Relaxed structures from a DFT study of gaseous Ti(iPr)Cl3; name: trichloro(isopropyl)titanium

They can include metastable forms and fragments. An ion may have rearranged or come apart. Learned potentials proposed many of the starting structures.

The neutral form of Ti(iPr)Cl3 (3 C, 3 Cl, 7 H and 1 Ti atoms, singlet), relaxed in ωB97X-D3(BJ):
14
pbc="F F F"
Ti -0.968 0.996 1.043
C 0.571 0.456 -1.378
C -0.218 -0.297 -0.308
C 0.583 -1.39 0.398
H 0.914 -0.249 -2.156
H 1.465 0.936 -0.95
H -0.031 1.232 -1.874
H -1.161 -0.705 -0.725
H -0.007 -1.916 1.162
H 0.922 -2.141 -0.338
H 1.481 -0.975 0.882
Cl -2.176 -0.229 2.389
Cl -2.173 2.399 -0.119
Cl 0.798 1.883 1.972

The cation of Ti(iPr)Cl3 (3 C, 3 Cl, 7 H and 1 Ti atoms, charge +1, doublet), relaxed in ωB97X-D3(BJ):
14
pbc="F F F"
Ti 0.989 -0.498 1.359
C 0.443 0.359 -1.573
C -0.186 0.571 -0.246
C -1.482 -0.075 0.12
H 0.438 -0.699 -1.879
H 1.453 0.785 -1.645
H -0.189 0.895 -2.315
H 0.072 1.508 0.29
H -1.619 -0.264 1.202
H -2.277 0.666 -0.112
H -1.674 -0.995 -0.448
Cl 2.975 0.133 0.962
Cl 0.719 -2.579 1.022
Cl 0.337 0.194 3.263

The anion of Ti(iPr)Cl3 (3 C, 3 Cl, 7 H and 1 Ti atoms, charge -1, doublet), relaxed in ωB97X-D3(BJ):
14
pbc="F F F"
Ti -1.034 1.043 1.086
C 0.613 0.42 -1.396
C -0.178 -0.279 -0.29
C 0.611 -1.415 0.361
H 0.934 -0.281 -2.195
H 1.526 0.886 -0.985
H 0.024 1.221 -1.874
H -1.123 -0.685 -0.715
H 0.02 -1.929 1.138
H 0.935 -2.181 -0.374
H 1.523 -1.025 0.848
Cl -2.369 -0.216 2.497
Cl -2.367 2.515 -0.105
Cl 0.885 1.926 2.004

The neutral form of Ti(iPr)Cl2 (3 C, 2 Cl, 7 H and 1 Ti atoms, doublet), relaxed in ωB97X-D3(BJ):
13
pbc="F F F"
Ti -1.517 -0.209 0.819
C 0.448 -0.077 -1.572
C 0.266 -0.49 -0.118
C 0.817 0.47 0.931
H 1.513 -0.053 -1.867
H 0.027 0.924 -1.761
H -0.066 -0.781 -2.244
H 0.601 -1.523 0.07
H 1.648 0.073 1.532
H 1.1 1.446 0.509
H 0.058 0.749 1.737
Cl -2.729 1.448 -0.049
Cl -2.166 -1.976 2.011

The cation of Ti(iPr)Cl2 (3 C, 2 Cl, 7 H and 1 Ti atoms, charge +1, singlet), relaxed in ωB97X-D3(BJ):
13
pbc="F F F"
Ti -1.419 -0.128 0.854
C 0.372 -0.031 -1.549
C 0.287 -0.454 -0.091
C 0.861 0.466 0.966
H 1.409 -0.156 -1.904
H 0.084 1.02 -1.693
H -0.269 -0.664 -2.18
H 0.531 -1.516 0.086
H 1.577 -0.018 1.644
H 1.272 1.397 0.551
H 0.085 0.871 1.714
Cl -2.746 1.102 -0.282
Cl -2.044 -1.89 1.883

The anion of Ti(iPr)Cl2 (3 C, 2 Cl, 7 H and 1 Ti atoms, charge -1, triplet), relaxed in ωB97X-D3(BJ):
13
pbc="F F F"
Ti -1.871 -0.453 0.634
C 0.432 -0.18 -1.42
C 0.241 -0.407 0.084
C 1.006 0.651 0.888
H 1.504 -0.138 -1.724
H -0.024 0.775 -1.74
H -0.041 -0.976 -2.023
H 0.653 -1.407 0.342
H 2.085 0.71 0.618
H 0.584 1.66 0.722
H 0.956 0.46 1.976
Cl -2.711 1.69 0.057
Cl -2.814 -2.386 1.585
